Relaxed structures: Fm-3m Ir(100) on P4/nmm CaHCl(001)

2 cells of Ir(100) on 1 of CaHCl(001), with [010] along [100]; the film is strained by −0.7% and −0.7% in the plane and +0.6% along its normal. The learned potential PET-MAD placed the film on the substrate, for up to three pairs of terminations. DFT then relaxed up to 6 Å on each side of the interface, with the rest of the substrate held and the rest of the film rigid, and the same atoms of each slab alone.

The interface (6 Ca, 6 Cl, 6 H and 14 Ir atoms), relaxed in r2SCAN+rVV10:
32
Lattice="3.8077 0 0 0 3.8077 0 0 0 46.08" pbc="T T F"
Cl 1.905 0.006 6.947
Ca 0.002 1.907 8.095
H 3.806 0.002 9.405
H 1.902 1.907 9.404
Ca 1.901 0.003 10.716
Cl 0 1.904 11.775
Cl 1.904 0 13.819
Ca 0 1.904 14.879
H 0 0 16.201
H 1.904 1.904 16.201
Ca 1.904 0 17.523
Cl 0 1.904 18.583
Cl 1.904 0 20.627
Ca 3.807 1.904 21.685
H 0 0 22.997
H 1.903 1.904 22.997
Ca 1.903 0 24.34
Cl 3.807 1.904 25.255
Ir 3.807 1.907 27.678
Ir 1.903 0.003 27.782
Ir 3.807 0.003 29.573
Ir 1.903 1.907 29.573
Ir 1.903 0.003 31.533
Ir 3.807 1.907 31.514
Ir 3.807 0.003 33.444
Ir 1.903 1.907 33.444
Ir 1.903 0.002 35.383
Ir 3.807 1.906 35.383
Ir 0.001 0.001 37.318
Ir 1.905 1.905 37.318
Ir 1.908 0.001 39.156
Ir 0.004 1.905 39.156

The slab of P4/nmm CaHCl(001) alone (6 Ca, 6 Cl and 6 H atoms), relaxed in r2SCAN+rVV10:
18
Lattice="3.8077 0 0 0 3.8077 0 0 0 32" pbc="T T F"
Cl 1.905 0.006 6.744
Ca 0.002 1.907 7.892
H 3.806 0.002 9.202
H 1.902 1.907 9.201
Ca 1.901 0.003 10.513
Cl 0 1.904 11.572
Cl 1.904 0 13.616
Ca 0 1.904 14.675
H 0 0 15.998
H 1.904 1.904 15.998
Ca 1.904 0 17.32
Cl 0 1.904 18.38
Cl 1.904 0 20.424
Ca 3.807 1.904 21.486
H 1.9 1.904 22.804
H 0 3.806 22.804
Ca 1.903 3.807 24.113
Cl 0 1.901 25.256

The strained slab of Fm-3m Ir(100) alone (14 Ir atoms), relaxed in r2SCAN+rVV10:
14
Lattice="3.8077 0 0 0 3.8077 0 0 0 25.6" pbc="T T F"
Ir 1.903 0.007 7.106
Ir 3.807 1.911 7.106
Ir 3.806 0.007 8.93
Ir 1.903 1.911 8.93
Ir 1.903 0.007 10.899
Ir 3.806 1.911 10.899
Ir 3.806 0.007 12.8
Ir 1.903 1.911 12.8
Ir 1.903 0.006 14.739
Ir 3.807 1.91 14.739
Ir 0.001 0.005 16.674
Ir 1.905 1.909 16.674
Ir 1.907 0.005 18.512
Ir 0.003 1.909 18.512
